Relaxed structures from a DFT study of these cases, among others:
- the reaction HBr(g) → HBr(surface, split or whole) on initially bare bixbyite In2O3(111), after adsorbing 0.6 HBr per nm²
- the reaction HBr(g) → HBr(surface, split or whole) on initially bare bixbyite In2O3(111), after adsorbing 1.7 HBr per nm²
- the removal of one surface atom as H2O(g) on initially bare bixbyite In2O3(111), after adsorbing 1.7 HBr per nm²
- the reaction HBr(g) → HBr(surface, split or whole) on initially bare bixbyite In2O3(111), after adsorbing 3.4 HBr per nm²
- the removal of one surface atom as InBr3(g) on initially bare bixbyite In2O3(111), after adsorbing 3.4 HBr per nm²
- the removal of one surface atom as H2O(g) on initially bare bixbyite In2O3(111), after adsorbing 3.4 HBr per nm²
- the reaction HBr(g) → HBr(surface, split or whole) on initially bare bixbyite In2O3(111), after adsorbing 5.1 HBr per nm²
- the removal of one surface atom as InBr3(g) on initially bare bixbyite In2O3(111), after adsorbing 5.1 HBr per nm²

They can include metastable forms and reference structures, such as a clean host or a free molecule. Learned potentials proposed many of the starting structures, and made any amorphous part.

A coverage's candidates (BrHIn48O72), relaxed in r2SCAN+rVV10 with the first 40 atoms held:
122
Lattice="14.3236 0 0 -7.1618 12.4046 0 0 0 27" pbc="T T F"
O -0.072 6.263 2
O 1.769 9.211 2
O -1.705 9.331 2
O 3.417 6.011 2.369
O -3.668 6.436 2.37
O 0.243 12.359 2.369
O 10.505 0.03 2.508
O 8.788 2.981 2.468
O 1.933 3.287 2.508
O 5.347 3.3 2.468
O 7.343 6.12 2.468
O 9.039 9.083 2.508
In -0.003 8.268 2.784
In 6.966 1.944 2.857
In 9.152 5.06 2.857
In 5.36 5.396 2.857
In -1.804 5.543 2.966
In 3.259 8.071 2.965
In -1.463 11.191 2.966
In 10.611 2.016 3.104
In 3.6 2.203 3.105
In 1.517 5.307 3.093
In 7.267 8.181 3.105
In -3.327 8.433 3.094
In 1.802 11.065 3.093
In 0.326 2.225 3.333
In -5.4 11.005 3.333
In 5.066 11.575 3.333
O 1.904 0.682 3.372
O 12.775 1.308 3.37
O 6.798 10.41 3.373
O 5.116 0.781 3.595
O 11.085 4.04 3.595
O 5.277 7.579 3.595
O -0.346 4.232 3.854
O 3.665 9.989 3.854
O -3.326 10.585 3.854
O 1.596 7.308 4.069
O -1.633 7.364 4.07
O 0.03 10.133 4.069
O 8.805 5.167 4.949
O 7.208 2.213 4.951
O 5.45 5.049 4.955
O 10.523 1.817 5.233
O 3.475 2.388 5.231
O 7.489 8.205 5.232
O 1.976 11.641 5.35
O 1.925 4.872 5.38
O -3.924 8.291 5.357
O 0.288 1.974 5.479
O -5.604 11.14 5.473
O 5.285 11.677 5.468
In 5.601 7.109 5.74
In 2.054 0.832 5.8
In 5.358 1.28 5.773
In 10.531 3.987 5.754
In 6.85 10.216 5.8
In 12.563 1.337 5.884
In -0.005 4.13 5.982
In 7.158 4.143 5.97
In -3.583 10.331 5.965
In 3.571 10.348 5.972
In 8.694 1.154 6.149
In 1.742 6.931 6.128
In -2.05 7.439 6.114
In 0.302 10.456 6.129
In 3.787 4.281 6.194
In 8.973 6.975 6.184
O -1.596 9.522 6.45
O -0.307 6.28 6.488
O 1.925 9.005 6.515
O 5.188 9.017 6.547
O -1.938 3.369 6.618
O -3.263 12.374 6.57
O 6.824 0.068 6.733
O 10.857 5.879 6.71
O 3.804 6.452 6.717
O 5.507 3.125 6.985
O 8.865 3.269 6.97
O 7.097 6.081 6.984
O 1.654 0.937 7.851
O 7.078 10.559 7.882
O 12.655 0.876 7.963
O 0.335 4.036 8.106
O -3.85 10.097 8.085
O 3.61 10.694 8.104
O 9.055 0.76 8.205
O 9.198 7.497 8.341
O 3.234 4.228 8.357
O 0.331 10.233 8.42
In -0.325 6.052 8.625
O 1.542 6.989 8.609
O -1.918 7.586 8.576
In -1.771 9.669 8.589
In 2.097 9.169 8.69
In 5.361 9.502 8.738
In 10.724 6.074 8.84
In 3.684 6.248 8.845
In -3.797 12.252 8.84
In 7.162 0.032 8.927
In -1.548 2.954 8.876
In 0.057 0.041 9.049
In 1.806 2.746 8.986
In 8.624 9.492 8.964
In 10.909 0.191 9.079
In 8.948 2.886 9.065
In 5.189 3.197 9.089
In 7.355 6.315 9.084
O -1.937 4.983 9.442
O 3.825 8.233 9.44
O -1.857 11.583 9.422
O 6.992 2.143 9.47
O 8.978 4.983 9.479
O 5.528 5.291 9.472
O 3.663 1.839 9.581
O 10.883 2.267 9.613
O 6.923 8.321 9.571
O 0.063 1.99 9.932
O -5.472 11.364 9.909
O 5.454 11.419 10.056
Br 1.955 11.495 10.936
H 5.463 11.323 11.015

A coverage's candidates (Br3H3In48O72), relaxed in r2SCAN+rVV10 with the first 40 atoms held:
126
Lattice="14.3236 0 0 -7.1618 12.4046 0 0 0 27" pbc="T T F"
O -0.072 6.263 2
O 1.769 9.211 2
O -1.705 9.331 2
O 3.417 6.011 2.369
O -3.668 6.436 2.37
O 0.243 12.359 2.369
O 10.505 0.03 2.508
O 8.788 2.981 2.468
O 1.933 3.287 2.508
O 5.347 3.3 2.468
O 7.343 6.12 2.468
O 9.039 9.083 2.508
In -0.003 8.268 2.784
In 6.966 1.944 2.857
In 9.152 5.06 2.857
In 5.36 5.396 2.857
In -1.804 5.543 2.966
In 3.259 8.071 2.965
In -1.463 11.191 2.966
In 10.611 2.016 3.104
In 3.6 2.203 3.105
In 1.517 5.307 3.093
In 7.267 8.181 3.105
In -3.327 8.433 3.094
In 1.802 11.065 3.093
In 0.326 2.225 3.333
In -5.4 11.005 3.333
In 5.066 11.575 3.333
O 1.904 0.682 3.372
O 12.775 1.308 3.37
O 6.798 10.41 3.373
O 5.116 0.781 3.595
O 11.085 4.04 3.595
O 5.277 7.579 3.595
O -0.346 4.232 3.854
O 3.665 9.989 3.854
O -3.326 10.585 3.854
O 1.596 7.308 4.069
O -1.633 7.364 4.07
O 0.03 10.133 4.069
O 7.226 2.204 4.936
O 5.455 5.041 4.936
O 8.797 5.156 4.936
O 10.522 1.817 5.225
O 3.471 2.38 5.226
O 7.485 8.204 5.226
O 1.931 4.867 5.349
O -3.915 8.295 5.349
O 1.977 11.643 5.349
O 0.287 1.963 5.486
O -5.607 11.17 5.487
O 5.312 11.672 5.486
In 2.045 0.859 5.829
In 5.373 1.284 5.752
In 12.552 1.342 5.829
In 10.52 4.011 5.752
In 5.585 7.105 5.752
In 6.881 10.2 5.828
In 0.015 4.126 5.972
In 7.159 4.133 5.961
In -3.599 10.325 5.972
In 3.576 10.354 5.972
In 8.695 1.151 6.14
In 3.809 4.295 6.14
In 1.748 6.93 6.135
In 8.974 6.954 6.141
In -2.036 7.422 6.136
In 0.281 10.454 6.136
O -0.302 6.215 6.488
O 1.925 9.036 6.487
O -1.631 9.554 6.488
O 3.885 0 6.567
O 12.376 3.365 6.567
O 5.216 9.036 6.567
O 6.818 0.064 6.734
O 10.855 5.873 6.734
O 3.805 6.464 6.734
O 5.545 3.091 6.959
O 8.87 3.257 6.959
O 7.063 6.053 6.959
O 12.664 0.929 7.953
O 1.632 0.968 7.953
O 7.181 10.503 7.953
O 0.272 3.896 8.116
O -3.926 10.217 8.116
O 3.646 10.692 8.116
O 9.063 0.76 8.192
O 3.286 4.172 8.193
O 9.129 7.469 8.193
O 1.528 7.006 8.452
O -1.86 7.574 8.454
O 0.325 10.224 8.454
In -1.676 3.034 8.747
In -0.285 6.008 8.656
In 2.096 9.152 8.654
In 5.367 9.437 8.746
In -1.817 9.644 8.655
In -3.699 12.335 8.746
In 7.183 0.019 8.925
In 3.585 6.171 8.923
In 10.712 6.211 8.925
In 7.159 12.403 8.901
In 10.889 0.185 9.084
In 1.875 2.878 9.084
In 8.935 2.911 9.055
In 5.213 3.207 9.055
In 7.331 6.283 9.055
In 8.714 9.338 9.084
O -1.956 5.01 9.426
O 3.796 8.206 9.426
O -1.848 11.59 9.426
O 6.998 2.131 9.46
O 8.975 4.996 9.46
O 5.505 5.275 9.461
O 3.683 1.847 9.606
O 10.878 2.266 9.606
O 6.917 8.288 9.606
O -0.002 1.921 10.044
O -5.5 11.441 10.044
O 5.493 11.443 10.044
H -0.089 1.982 11.002
Br 1.863 4.88 10.971
Br -3.873 8.34 10.972
H 5.484 11.338 11.002
H -5.404 11.486 11.002
Br 1.994 11.587 10.972

A coverage's candidates (Br6H6In48O72), relaxed in r2SCAN+rVV10 with the first 40 atoms held:
132
Lattice="14.3236 0 0 -7.1618 12.4046 0 0 0 27" pbc="T T F"
O -0.072 6.263 2
O 1.769 9.211 2
O -1.705 9.331 2
O 3.417 6.011 2.369
O -3.668 6.436 2.37
O 0.243 12.359 2.369
O 10.505 0.03 2.508
O 8.788 2.981 2.468
O 1.933 3.287 2.508
O 5.347 3.3 2.468
O 7.343 6.12 2.468
O 9.039 9.083 2.508
In -0.003 8.268 2.784
In 6.966 1.944 2.857
In 9.152 5.06 2.857
In 5.36 5.396 2.857
In -1.804 5.543 2.966
In 3.259 8.071 2.965
In -1.463 11.191 2.966
In 10.611 2.016 3.104
In 3.6 2.203 3.105
In 1.517 5.307 3.093
In 7.267 8.181 3.105
In -3.327 8.433 3.094
In 1.802 11.065 3.093
In 0.326 2.225 3.333
In -5.4 11.005 3.333
In 5.066 11.575 3.333
O 1.904 0.682 3.372
O 12.775 1.308 3.37
O 6.798 10.41 3.373
O 5.116 0.781 3.595
O 11.085 4.04 3.595
O 5.277 7.579 3.595
O -0.346 4.232 3.854
O 3.665 9.989 3.854
O -3.326 10.585 3.854
O 1.596 7.308 4.069
O -1.633 7.364 4.07
O 0.03 10.133 4.069
O 7.236 2.216 4.92
O 5.486 5.048 4.937
O 8.779 5.181 4.939
O 10.538 1.828 5.222
O 3.479 2.373 5.221
O 7.467 8.175 5.244
O 1.939 4.862 5.325
O 1.987 11.65 5.335
O -3.933 8.302 5.358
O 0.282 1.967 5.493
O -5.601 11.156 5.491
O 5.311 11.665 5.505
In 5.391 1.276 5.736
In 10.529 4.021 5.747
In 2.046 0.852 5.828
In 12.549 1.341 5.84
In 5.596 7.093 5.777
In 6.886 10.193 5.834
In 7.171 4.141 5.954
In 0.021 4.15 5.982
In -3.559 10.323 5.982
In 3.549 10.333 5.979
In 8.712 1.155 6.124
In 3.816 4.285 6.109
In 1.741 6.919 6.114
In -2.045 7.434 6.127
In 0.293 10.464 6.133
In 8.964 6.958 6.174
O -0.326 6.218 6.492
O 1.927 9.011 6.495
O -1.607 9.562 6.51
O 3.9 0.003 6.557
O -1.939 3.369 6.593
O 5.212 9.037 6.574
O 6.861 0.119 6.737
O 10.812 5.876 6.722
O 3.834 6.418 6.729
O 5.568 3.083 6.938
O 8.872 3.252 6.923
O 7.036 6.022 7.087
O 1.627 0.928 7.937
O 12.594 0.956 7.986
O 7.185 10.439 7.977
O 0.349 3.954 8.117
O -3.875 10.208 8.118
O 3.559 10.666 8.134
O 9.164 0.853 8.203
O 3.343 4.093 8.169
O 1.572 6.914 8.308
O 9.05 7.482 8.254
O -1.972 7.563 8.341
O 0.392 10.336 8.331
In -1.536 3.053 8.736
In -0.305 6.121 8.714
In 2.002 9.062 8.723
In 5.273 9.489 8.715
In -1.693 9.607 8.741
In -3.683 12.286 8.738
In 7.233 0.008 8.931
In 3.475 6.122 8.885
In -3.567 6.21 8.905
In 7.139 12.396 8.902
In 8.887 2.886 9
In 5.158 3.043 8.992
In 1.877 2.851 9.105
In 8.795 9.395 9.106
In 10.902 0.114 9.158
In 7.497 6.21 9.171
O 9.136 4.902 9.348
O 6.982 2.119 9.443
O -1.919 4.99 9.419
O 3.807 8.145 9.386
O -1.814 11.591 9.407
O 5.472 5.168 9.537
O 3.649 1.772 9.633
O 10.902 2.323 9.739
O 6.855 8.369 9.709
O 0.029 1.934 9.972
O -5.516 11.44 10.05
O 5.49 11.377 9.991
H 5.574 5.275 10.51
H 11.107 2.325 10.704
H 6.695 8.168 10.652
Br 0.047 8.259 10.706
H -0.316 1.835 10.9
H 5.479 11.62 10.946
Br 2.16 4.855 10.987
Br -3.909 8.341 10.97
H -5.455 11.514 11.01
Br 1.898 11.8 10.994
Br 7.24 6.147 11.825
Br 12.427 1.132 12.233

A coverage's candidates (Br9H9In48O72), relaxed in r2SCAN+rVV10 with the first 40 atoms held:
138
Lattice="14.3236 0 0 -7.1618 12.4046 0 0 0 27" pbc="T T F"
O -0.072 6.263 2
O 1.769 9.211 2
O -1.705 9.331 2
O 3.417 6.011 2.369
O -3.668 6.436 2.37
O 0.243 12.359 2.369
O 10.505 0.03 2.508
O 8.788 2.981 2.468
O 1.933 3.287 2.508
O 5.347 3.3 2.468
O 7.343 6.12 2.468
O 9.039 9.083 2.508
In -0.003 8.268 2.784
In 6.966 1.944 2.857
In 9.152 5.06 2.857
In 5.36 5.396 2.857
In -1.804 5.543 2.966
In 3.259 8.071 2.965
In -1.463 11.191 2.966
In 10.611 2.016 3.104
In 3.6 2.203 3.105
In 1.517 5.307 3.093
In 7.267 8.181 3.105
In -3.327 8.433 3.094
In 1.802 11.065 3.093
In 0.326 2.225 3.333
In -5.4 11.005 3.333
In 5.066 11.575 3.333
O 1.904 0.682 3.372
O 12.775 1.308 3.37
O 6.798 10.41 3.373
O 5.116 0.781 3.595
O 11.085 4.04 3.595
O 5.277 7.579 3.595
O -0.346 4.232 3.854
O 3.665 9.989 3.854
O -3.326 10.585 3.854
O 1.596 7.308 4.069
O -1.633 7.364 4.07
O 0.03 10.133 4.069
O 8.776 5.148 4.949
O 7.246 2.236 4.954
O 5.464 5.04 4.952
O 10.512 1.864 5.226
O 3.496 2.376 5.235
O 7.465 8.167 5.239
O 1.945 4.855 5.339
O 1.969 11.653 5.301
O -3.925 8.293 5.356
O 0.281 1.97 5.471
O -5.593 11.142 5.484
O 5.3 11.667 5.49
In 10.561 4.037 5.739
In 2.037 0.845 5.804
In 5.379 1.297 5.761
In 12.546 1.345 5.842
In 5.58 7.099 5.775
In 6.876 10.193 5.824
In 0.017 4.134 5.981
In 7.135 4.151 5.981
In -3.55 10.314 5.975
In 3.535 10.343 5.976
In 8.722 1.148 6.14
In 1.73 6.927 6.116
In -2.026 7.416 6.119
In 0.284 10.465 6.12
In 3.804 4.282 6.164
In 8.964 6.957 6.16
O -0.316 6.193 6.485
O 1.902 9.027 6.497
O -1.606 9.549 6.511
O -1.944 3.372 6.597
O 5.198 9.034 6.56
O -3.268 12.398 6.571
O 6.822 0.111 6.737
O 10.801 5.883 6.731
O 3.825 6.418 6.742
O 5.574 3.082 7.038
O 8.876 3.31 6.98
O 7.054 6.034 7.079
O 1.567 0.924 7.877
O 12.623 0.938 7.936
H 8.973 3.449 7.941
O 7.2 10.41 7.94
O 9.186 0.753 8.108
O 0.315 3.919 8.108
O -3.805 10.185 8.127
O 3.547 10.656 8.111
O 3.321 4.113 8.242
O 1.551 6.963 8.302
O -1.906 7.518 8.308
O 9.066 7.476 8.259
O 0.327 10.351 8.329
In -0.263 6.051 8.734
In 1.993 9.109 8.735
In -1.683 9.536 8.741
In 5.263 9.508 8.709
In -3.808 12.273 8.704
In -1.567 3.025 8.782
In 7.372 0.034 8.856
In 3.446 6.162 8.897
In -3.518 6.26 8.902
In 7.119 12.368 8.901
In 10.885 0.15 9.107
In 1.827 2.824 9.106
In 5.088 3.059 9.109
In 8.802 9.401 9.103
In 7.477 6.254 9.152
O 9.175 4.867 9.277
O -1.933 4.991 9.433
O 3.792 8.168 9.4
O 5.489 5.279 9.496
O -1.844 11.57 9.534
O 3.563 1.715 9.588
O 6.703 1.839 9.722
O 6.856 8.404 9.701
O 5.448 11.371 9.949
O 0.039 1.905 9.987
O 11.306 2.05 9.958
O -5.479 11.407 9.967
H 9.185 4.477 10.167
H 5.525 5.291 10.476
H -1.825 11.65 10.515
H 10.759 2.419 10.665
H 6.723 8.225 10.652
Br 0.012 8.357 10.715
H -0.041 1.654 10.939
Br 1.821 4.973 10.896
Br -3.771 8.363 10.909
H 5.713 11.452 10.904
H -5.696 11.585 10.925
Br 1.958 11.637 10.954
In 6.868 1.858 11.798
Br 7.521 6.256 11.764
Br 4.913 3.487 12.074
Br 9.072 2.842 12.434
Br 7.148 12.252 12.393
Br -1.252 12.127 12.706

A coverage's candidates (Br12H12In48O72), relaxed in r2SCAN+rVV10 with the first 40 atoms held:
144
Lattice="14.3236 0 0 -7.1618 12.4046 0 0 0 27" pbc="T T F"
O -0.072 6.263 2
O 1.769 9.211 2
O -1.705 9.331 2
O 3.417 6.011 2.369
O -3.668 6.436 2.37
O 0.243 12.359 2.369
O 10.505 0.03 2.508
O 8.788 2.981 2.468
O 1.933 3.287 2.508
O 5.347 3.3 2.468
O 7.343 6.12 2.468
O 9.039 9.083 2.508
In -0.003 8.268 2.784
In 6.966 1.944 2.857
In 9.152 5.06 2.857
In 5.36 5.396 2.857
In -1.804 5.543 2.966
In 3.259 8.071 2.965
In -1.463 11.191 2.966
In 10.611 2.016 3.104
In 3.6 2.203 3.105
In 1.517 5.307 3.093
In 7.267 8.181 3.105
In -3.327 8.433 3.094
In 1.802 11.065 3.093
In 0.326 2.225 3.333
In -5.4 11.005 3.333
In 5.066 11.575 3.333
O 1.904 0.682 3.372
O 12.775 1.308 3.37
O 6.798 10.41 3.373
O 5.116 0.781 3.595
O 11.085 4.04 3.595
O 5.277 7.579 3.595
O -0.346 4.232 3.854
O 3.665 9.989 3.854
O -3.326 10.585 3.854
O 1.596 7.308 4.069
O -1.633 7.364 4.07
O 0.03 10.133 4.069
O 5.442 5.016 4.949
O 8.795 5.17 4.938
O 7.229 2.234 4.959
O 10.513 1.864 5.227
O 3.52 2.366 5.24
O 7.47 8.185 5.225
O 1.923 4.859 5.313
O 1.973 11.662 5.292
O -3.921 8.287 5.359
O 0.283 1.977 5.482
O -5.584 11.158 5.498
O 5.315 11.669 5.479
In 5.385 1.25 5.749
In 10.548 4.04 5.74
In 2.051 0.863 5.813
In 12.547 1.337 5.827
In 5.573 7.101 5.766
In 6.888 10.195 5.828
In 7.15 4.181 5.937
In 0.016 4.15 5.982
In -3.553 10.296 5.992
In 3.552 10.359 5.973
In 1.739 6.944 6.118
In -2.029 7.397 6.123
In 0.292 10.462 6.115
In 8.723 1.147 6.152
In 3.762 4.293 6.187
In 8.943 6.977 6.17
O -0.311 6.205 6.508
O 1.919 9.053 6.479
O -1.598 9.522 6.524
O 12.365 3.362 6.603
O 5.22 9.043 6.553
O -3.262 12.38 6.6
O 6.835 0.098 6.749
O 10.793 5.885 6.75
O 3.809 6.443 6.702
O 5.555 3.096 6.978
O 8.857 3.302 6.956
O 7.05 6.043 7.034
O 12.682 0.886 7.929
O 1.65 1.01 7.902
H 5.605 3.031 7.95
H 8.934 3.556 7.902
O 7.213 10.423 7.957
O 9.223 0.703 8.1
O 0.227 3.97 8.13
O 3.618 10.692 8.097
O 3.167 4.172 8.176
O 8.981 7.537 8.245
O -3.786 10.136 8.16
O 1.564 7.019 8.305
O -1.917 7.456 8.339
O 0.339 10.327 8.328
In -1.541 2.943 8.725
In 2.029 9.143 8.716
In -1.676 9.51 8.737
In 5.294 9.501 8.707
In -3.804 12.249 8.714
In -0.216 6.084 8.771
In 3.473 6.163 8.883
In -3.633 6.345 8.9
In -7.12 12.366 8.9
In 0.268 12.384 8.894
In 10.915 0.14 9.132
In 1.853 2.92 9.124
O 9.115 4.902 9.127
In 7.384 6.248 9.163
In 8.778 9.432 9.185
O 3.784 8.206 9.321
O -1.988 4.966 9.521
O 5.422 5.536 9.47
O -1.826 11.585 9.497
O 6.851 8.377 9.752
O 11.338 2.056 9.931
Br 6.702 2.21 9.913
O 3.301 1.555 9.97
O 0.061 1.902 9.967
H 9.265 4.479 10.002
O 5.535 11.386 10.014
O -5.447 11.466 10.004
H 5.358 4.937 10.237
H 4.122 1.924 10.335
H -2.261 4.847 10.48
H -1.93 11.621 10.478
H 10.889 2.563 10.639
H 6.584 8.315 10.693
Br -0.13 8.375 10.738
H 0.058 1.905 10.948
Br 1.583 5.028 10.88
Br 2.028 11.503 10.948
Br -3.902 8.213 10.956
H 5.649 11.229 10.966
O 7.603 6.068 11.292
H 8.485 5.771 11.591
Br 10.515 4.452 11.936
In -5.189 11.85 12.09
Br 4.858 3.919 12.431
Br 4.723 7.891 12.415
Br -2.744 11.578 12.576
Br 7.476 10.098 12.763
Br 1.104 1.637 12.939
In 6.252 5.963 12.927
Br 7.632 6.039 14.949

A coverage's candidates (Br18H18In48O72), relaxed in r2SCAN+rVV10 with the first 40 atoms held:
156
Lattice="14.3236 0 0 -7.1618 12.4046 0 0 0 27" pbc="T T F"
O -0.072 6.263 2
O 1.769 9.211 2
O -1.705 9.331 2
O 3.417 6.011 2.369
O -3.668 6.436 2.37
O 0.243 12.359 2.369
O 10.505 0.03 2.508
O 8.788 2.981 2.468
O 1.933 3.287 2.508
O 5.347 3.3 2.468
O 7.343 6.12 2.468
O 9.039 9.083 2.508
In -0.003 8.268 2.784
In 6.966 1.944 2.857
In 9.152 5.06 2.857
In 5.36 5.396 2.857
In -1.804 5.543 2.966
In 3.259 8.071 2.965
In -1.463 11.191 2.966
In 10.611 2.016 3.104
In 3.6 2.203 3.105
In 1.517 5.307 3.093
In 7.267 8.181 3.105
In -3.327 8.433 3.094
In 1.802 11.065 3.093
In 0.326 2.225 3.333
In -5.4 11.005 3.333
In 5.066 11.575 3.333
O 1.904 0.682 3.372
O 12.775 1.308 3.37
O 6.798 10.41 3.373
O 5.116 0.781 3.595
O 11.085 4.04 3.595
O 5.277 7.579 3.595
O -0.346 4.232 3.854
O 3.665 9.989 3.854
O -3.326 10.585 3.854
O 1.596 7.308 4.069
O -1.633 7.364 4.07
O 0.03 10.133 4.069
O 7.257 2.159 4.934
O 5.504 5.007 4.938
O 8.814 5.158 4.953
O 10.527 1.839 5.24
O 3.517 2.371 5.214
O 7.48 8.158 5.228
O 1.937 4.883 5.295
O -3.912 8.285 5.365
O 1.982 11.645 5.373
O 0.279 1.995 5.476
O -5.587 11.155 5.474
O 5.288 11.668 5.463
In 5.581 7.115 5.725
In 2.044 0.865 5.774
In 5.398 1.225 5.751
In 12.556 1.337 5.813
In 10.518 4.014 5.795
In 7.209 4.068 5.913
In 6.876 10.202 5.851
In -3.545 10.328 5.945
In 0.039 4.178 5.974
In 3.565 10.317 5.99
In 3.801 4.276 6.116
In 1.771 6.959 6.118
In 8.739 1.129 6.212
In 8.977 6.967 6.166
In -2.041 7.427 6.151
In 0.267 10.463 6.169
O -0.303 6.259 6.515
O 3.878 -0.001 6.558
O -1.931 3.41 6.581
O 5.21 9 6.593
O 1.883 9.057 6.568
O -1.618 9.542 6.574
O 3.852 6.433 6.668
O 6.878 0.103 6.793
O 10.749 5.896 6.846
O 5.577 3.067 6.931
O 7.098 5.988 6.934
O 8.876 3.202 7.015
O 12.622 0.951 7.92
O 1.611 1.082 7.85
H 5.822 2.862 7.874
H 6.956 5.937 7.904
O 7.039 10.599 7.875
O 0.294 4.036 8.129
O 3.16 4.147 8.071
O -3.837 10.251 8.052
O 3.622 10.656 8.097
O 1.693 6.96 8.303
O 9.139 0.817 8.37
O -1.957 7.491 8.388
H -4.572 9.711 8.4
O 0.267 10.334 8.464
In -1.48 2.955 8.673
In -0.192 6.169 8.715
Br 8.685 7.96 8.687
In -3.908 12.342 8.7
In 3.555 6.056 8.8
In 1.991 9.175 8.819
In 5.414 9.626 8.78
In -1.749 9.551 8.864
In -7.122 12.39 8.898
In 7.252 0.015 9.034
O 6.798 2.194 9.061
In 1.883 2.909 9.072
In -3.551 6.267 9.056
In 10.942 0.08 9.173
In 8.86 2.869 9.162
O 9.138 4.96 9.245
O -1.97 11.755 9.231
O 3.836 8.168 9.406
O -1.857 4.921 9.497
O 11.063 2.274 9.709
O 3.49 1.747 9.841
Br 5.829 5.49 9.817
H 6.359 2.363 9.91
O 0.043 1.972 9.962
O 5.545 11.611 10.018
H 8.797 5.182 10.129
O -5.452 11.819 10.059
H -1.929 11.826 10.22
H 6.64 8.009 10.381
H 3.919 8.131 10.398
H -1.836 4.817 10.48
O 6.296 8.899 10.549
H -5.416 10.978 10.532
H 11.066 2.526 10.655
Br 0.164 7.979 10.745
H 3.377 1.534 10.783
H 0.019 1.956 10.934
Br 1.937 4.873 11.014
Br 2.584 10.937 11
H 5.665 11.483 10.993
Br -3.123 9.547 11.107
O -3.461 6.389 11.194
H -3.414 7.349 11.39
Br 6.75 0.12 11.608
Br 8.796 3.079 11.746
Br -1.662 3.656 12.414
Br 8.042 7.023 12.469
Br 3.812 7.671 12.55
In 6.134 8.734 12.817
Br 1.873 1.502 12.868
Br 6.441 11.257 12.985
Br 5.265 3.663 13.1
In 11.031 5.547 13.147
In 2.781 3.774 13.399
Br -2.022 7.397 14.182
H 6.174 5.027 14.6
Br 9.655 4.441 14.951
Br 1.727 5.207 15.058
H 7.678 5.289 15.109
O 6.711 5.462 15.315
H 6.529 6.493 15.323
Br 6.171 8.418 15.435
